Relaxed surfaces of W2Re3N8O2H5 (Cm)

Miller indices refer to the conventional cell with roughly a = 24.6 Å, b = 2.8 Å, c = 5.2 Å, beta = 91.4°. A slab's termination, or an adsorbate's site, needn't be the most stable one. Unless it was free, the lattice is the bulk crystal's, which may come from another functional.

A (201) slab (15 H, 24 N, 6 O, 9 Re and 6 W atoms), relaxed in r2SCAN+rVV10 with the first 22 atoms held:
60
Lattice="2.8336 0 0 1.4168 13.5005 0 0 0 28.8985" pbc="T T F"
N 2.834 5.681 11.977
W 2.834 2.151 12.146
H 1.417 8.649 12.579
O 2.834 11.416 12.601
N 1.417 3.405 12.931
Re 2.834 13.415 13.07
H 2.834 6.424 13.53
N 1.417 9.121 13.529
H 1.417 3.859 13.847
N 2.834 1.139 13.884
W 1.417 11.099 14.052
N 2.834 6.868 14.497
N 2.834 12.352 14.84
Re 2.834 8.849 14.977
H 2.834 1.851 15.448
O 1.417 4.619 15.473
N 1.417 10.079 15.785
H 2.834 12.804 15.757
Re 1.417 6.619 15.94
N 2.834 2.321 16.398
N 2.834 7.832 16.753
W 2.834 4.301 16.922
H 1.417 2.18 7.075
N 1.417 1.172 7.206
W 1.417 13.298 7.385
H 1.417 6.592 7.81
O 2.834 9.308 7.822
Re 2.834 11.274 8.326
N 1.417 6.995 8.739
H 2.834 4.211 8.846
N 1.417 12.56 9.151
W 1.417 8.989 9.262
N 2.834 4.706 9.733
N 2.834 10.212 10.091
Re 2.834 6.704 10.192
H 1.417 13.224 10.648
O 1.417 2.477 10.696
N 1.417 7.924 10.994
H 2.834 10.637 11.021
Re 1.417 4.46 11.177
N 2.834 0.176 11.625
O 1.417 0.014 17.423
H 1.417 10.83 17.372
N 1.417 5.553 17.723
Re 1.417 2.037 17.826
H 2.834 8.607 18.177
N 1.417 11.275 18.322
H 1.417 5.982 18.65
N 2.834 3.338 18.756
W 1.417 13.244 18.878
N 2.834 8.979 19.174
N 1.417 1.028 19.627
Re 2.834 10.981 19.768
N 2.834 3.625 20.02
H 2.834 4.64 20.179
H 1.417 1.584 20.483
Re 1.417 8.612 20.567
N 1.417 12.184 20.56
O 1.417 6.923 20.909
N 2.834 9.732 21.415

A (010) slab (40 H, 64 N, 16 O, 24 Re and 16 W atoms), relaxed in r2SCAN+rVV10:
160
Lattice="5.2377 0 0 -0.6114 24.6199 0 0 0 24.6577" pbc="T T F"
N 1.18 1.607 7.343
N 0.811 16.298 7.339
N 3.474 21.272 7.346
W 0.085 0.216 7.401
N 3.961 1.587 7.366
W -0.041 5.167 7.423
N 1.06 6.54 7.371
N 3.829 6.508 7.387
O 3.737 11.277 7.43
N 0.935 11.368 7.359
O 3.617 16.223 7.412
H 1.841 16.276 7.438
N 0.614 21.302 7.352
H 1.962 11.342 7.475
Re -0.356 14.821 7.528
Re -0.412 19.856 7.474
H 2.961 1.485 7.605
H 2.829 6.407 7.631
Re -0.225 9.897 7.569
H 2.484 21.14 7.598
Re -0.051 2.479 8.746
W 4.913 12.345 8.708
W 4.803 17.269 8.672
N 3.523 18.845 8.719
H 2.476 18.894 8.747
Re 4.675 22.182 8.719
O 3.452 23.79 8.748
N 1.117 4.139 8.788
H 2.143 4.119 8.814
O 3.951 4.083 8.772
Re 5.042 7.432 8.788
N 0.867 13.937 8.792
N 3.613 13.875 8.815
H 2.559 13.97 8.849
N 0.725 18.863 8.753
N 0.625 23.831 8.772
H 1.651 23.805 8.799
H 2.717 9.017 8.904
N 3.769 8.976 8.88
N 0.986 9.052 8.851
N 3.486 21.312 10.141
W 0.003 0.02 10.183
N 3.969 1.637 10.163
N 1.164 1.668 10.183
H 2.91 1.672 10.168
W -0.117 4.947 10.21
N 1.034 6.596 10.217
H 2.783 6.582 10.206
N 3.841 6.552 10.199
O 3.758 11.434 10.209
N 0.904 11.524 10.19
H 1.927 11.49 10.193
Re 4.862 14.724 10.227
N 0.776 16.433 10.16
H 1.799 16.4 10.16
O 3.63 16.364 10.165
Re 4.73 19.669 10.185
H 2.426 21.31 10.161
N 0.669 21.351 10.16
Re -0.235 9.809 10.283
Re 5.17 2.443 11.605
N 1.104 4.138 11.642
H 2.126 4.112 11.641
O 3.925 4.072 11.626
Re 5.037 7.37 11.648
W 4.927 12.325 11.628
N 3.643 13.915 11.647
N 0.857 13.96 11.635
H 2.585 13.964 11.634
W 4.799 17.254 11.589
N 3.511 18.838 11.598
N 0.728 18.886 11.599
H 2.452 18.886 11.598
Re -0.546 22.123 11.568
N 0.618 23.825 11.605
H 1.64 23.794 11.603
O 3.441 23.754 11.599
N 0.988 9.037 11.677
H 2.725 8.997 11.673
N 3.786 8.981 11.684
W 5.233 0.015 13.03
N 1.162 1.65 13.022
N 3.949 1.605 13.01
H 2.891 1.655 13.024
N 0.798 16.448 13.016
H 1.82 16.422 13.017
O 3.619 16.382 13.032
Re 4.731 19.68 13.01
N 0.682 21.347 12.98
H 2.419 21.307 12.984
N 3.48 21.291 12.973
W 5.105 4.944 13.069
N 3.817 6.528 13.059
N 1.034 6.576 13.058
H 2.758 6.576 13.059
Re -0.241 9.813 13.09
O 3.747 11.444 13.059
N 0.923 11.515 13.052
H 1.945 11.484 13.055
Re 4.864 14.753 13.052
Re 5.168 2.414 14.43
W -0.423 17.257 14.447
N 0.729 18.906 14.441
Re -0.541 22.119 14.375
O 3.452 23.744 14.448
N 1.081 4.123 14.498
H 2.105 4.09 14.498
O 3.936 4.054 14.493
Re 5.036 7.36 14.472
N 0.975 9.041 14.498
H 2.731 9 14.496
N 3.792 9.002 14.517
W -0.303 12.33 14.475
N 3.663 13.947 14.494
N 0.858 13.978 14.475
H 2.604 13.982 14.489
H 2.478 18.892 14.451
N 3.535 18.862 14.459
N 0.599 23.834 14.468
H 1.622 23.8 14.465
N 3.919 1.566 15.843
H 2.865 1.66 15.809
H 1.837 16.428 15.844
H 2.411 21.327 15.754
N 3.463 21.285 15.778
N 0.68 21.362 15.807
W 5.219 0.036 15.95
N 1.173 1.628 15.866
N 3.829 6.535 15.938
N 1.03 6.553 15.905
H 2.781 6.584 15.911
Re 4.98 9.872 15.939
N 0.931 11.521 15.886
H 1.956 11.495 15.859
O 3.758 11.48 15.91
Re -0.357 14.789 15.912
N 0.811 16.449 15.87
O 3.645 16.393 15.886
Re 4.736 19.742 15.869
W 5.108 4.959 15.985
H 2.524 18.717 17.027
Re -0.05 2.511 17.13
H 2.79 8.83 17.06
H 2.656 13.795 17.052
Re -0.53 22.207 17.088
O 3.923 3.913 17.246
H 2.146 3.966 17.22
Re -0.107 7.546 17.184
W -0.347 17.477 17.234
O 3.431 23.587 17.227
H 1.656 23.652 17.182
N 1.117 3.988 17.318
N 0.919 8.992 17.305
N 3.779 8.962 17.312
W -0.221 12.526 17.256
N 0.874 13.917 17.315
N 3.655 13.897 17.292
N 3.523 18.818 17.271
N 0.755 18.85 17.287
N 0.629 23.677 17.298

A (401) slab (15 H, 24 N, 6 O, 9 Re and 6 W atoms), relaxed in r2SCAN+rVV10 with the first 22 atoms held:
60
Lattice="2.8336 0 0 1.4168 16.3635 0 0 0 26.1567" pbc="T T F"
N 2.834 13.68 10.906
W 2.834 3.104 11.31
N 2.834 1.059 11.387
H 2.834 7.579 11.404
N 1.417 4.532 11.698
W 2.834 10.352 12.098
N 2.834 8.306 12.176
H 2.834 14.843 12.175
H 1.417 5.233 12.443
N 1.417 11.781 12.484
Re 1.417 1.223 12.852
N 2.834 15.55 12.97
H 1.417 12.483 13.227
N 2.834 2.635 13.265
Re 1.417 8.484 13.635
O 1.417 6.435 13.77
N 2.834 9.892 14.057
Re 1.417 15.733 14.423
H 2.834 3.782 14.556
O 1.417 13.685 14.56
N 1.417 0.768 14.847
W 2.834 6.555 15.25
H 1.417 1.288 5.745
N 1.417 0.559 6.455
N 1.417 14.009 7.394
W 1.417 15.921 7.4
H 2.834 4.093 7.56
H 1.417 9.271 7.862
N 1.417 8.258 7.971
N 2.834 4.877 8.202
W 2.834 6.915 8.24
H 2.834 11.48 8.248
Re 2.834 14.163 8.919
N 2.834 12.122 9.034
N 1.417 15.647 9.313
Re 1.417 5.009 9.705
O 1.417 2.971 9.821
N 2.834 6.467 10.111
Re 1.417 12.28 10.494
H 2.834 0.355 10.6
O 1.417 10.234 10.624
N 2.834 4.502 15.34
H 2.834 11.031 15.259
N 1.417 7.981 15.659
H 1.417 1.892 16.045
N 2.834 11.692 16.078
W 2.834 13.801 16.054
H 1.417 8.676 16.404
N 1.417 15.24 16.446
Re 1.417 4.616 16.809
N 1.417 2.541 16.892
N 2.834 6.035 17.233
H 1.417 15.921 17.199
Re 1.417 11.805 17.523
N 2.834 13.162 17.977
H 2.834 6.589 18.085
Re 2.834 2.69 18.351
O 1.417 10.388 18.497
N 1.417 4.088 18.781
O 2.834 1.428 19.489

A (100) slab (5 H, 8 N, 2 O, 3 Re and 2 W atoms), relaxed in r2SCAN+rVV10 with the first 8 atoms held:
20
Lattice="2.8336 0 0 0 5.2377 0 0 0 26.2312" pbc="T T F"
H 1.417 2.711 11.419
N 1.417 3.775 11.411
N 1.417 0.99 11.458
Re 0 4.988 12.23
N 0 0.925 13.926
H 0 1.947 13.888
O 0 3.742 13.862
W 1.417 4.932 14.747
W 0 5.148 7.438
N 0 1.041 8.949
H 0 2.773 8.93
N 0 3.824 8.897
Re 1.417 5.028 9.814
N 1.417 0.823 16.291
N 1.417 3.706 16.316
H 1.417 2.664 16.385
Re 0 4.936 17.393
N 0 1.034 18.519
O 0 3.64 18.563
H 0 2.079 18.657

A (100) slab (15 H, 24 N, 6 O, 9 Re and 6 W atoms), relaxed in r2SCAN+rVV10 with the first 24 atoms held:
60
Lattice="5.2377 0 0 0 8.5008 0 0 0 26.2312" pbc="T T F"
H 2.711 1.417 11.419
N 3.775 1.417 11.411
H 2.711 4.25 11.419
N 3.775 4.25 11.411
H 2.711 7.084 11.419
N 3.775 7.084 11.411
N 0.99 1.417 11.458
N 0.99 4.25 11.458
N 0.99 7.084 11.458
Re 4.988 0 12.23
Re 4.988 2.834 12.23
Re 4.988 5.667 12.23
N 0.925 0 13.926
H 1.947 0 13.888
O 3.742 0 13.862
N 0.925 2.834 13.926
H 1.947 2.834 13.888
O 3.742 2.834 13.862
N 0.925 5.667 13.926
H 1.947 5.667 13.888
O 3.742 5.667 13.862
W 4.932 1.417 14.747
W 4.932 4.25 14.747
W 4.932 7.084 14.747
W 5.149 0.002 7.437
W 5.148 2.833 7.438
W 5.149 5.666 7.437
N 1.042 0 8.949
H 2.773 0 8.929
N 3.825 0 8.896
H 2.773 2.834 8.93
N 3.825 2.834 8.897
N 1.042 5.667 8.949
H 2.773 5.667 8.929
N 3.825 5.668 8.896
N 1.041 2.834 8.95
Re 5.029 1.416 9.814
Re 5.029 4.251 9.814
Re 5.029 7.084 9.813
H 2.59 1.187 16.085
N 3.607 1.344 16.168
N 0.815 4.161 16.247
H 2.681 4.622 16.221
N 3.67 4.348 16.301
N 0.73 1.524 16.425
N 0.756 7.007 16.371
N 3.67 7.05 16.386
H 2.634 7.02 16.45
Re 4.694 0.061 17.333
Re 4.897 5.573 17.25
Re 1.019 2.955 17.867
N 1.125 4.838 18.384
O 3.369 0.105 18.455
N 0.749 8.293 18.522
O 3.851 5.659 18.621
H 1.784 8.397 18.605
N 2.411 2.442 18.699
H 3.438 2.517 18.877
O 4.972 2.526 18.941
H 1.364 5.16 19.318
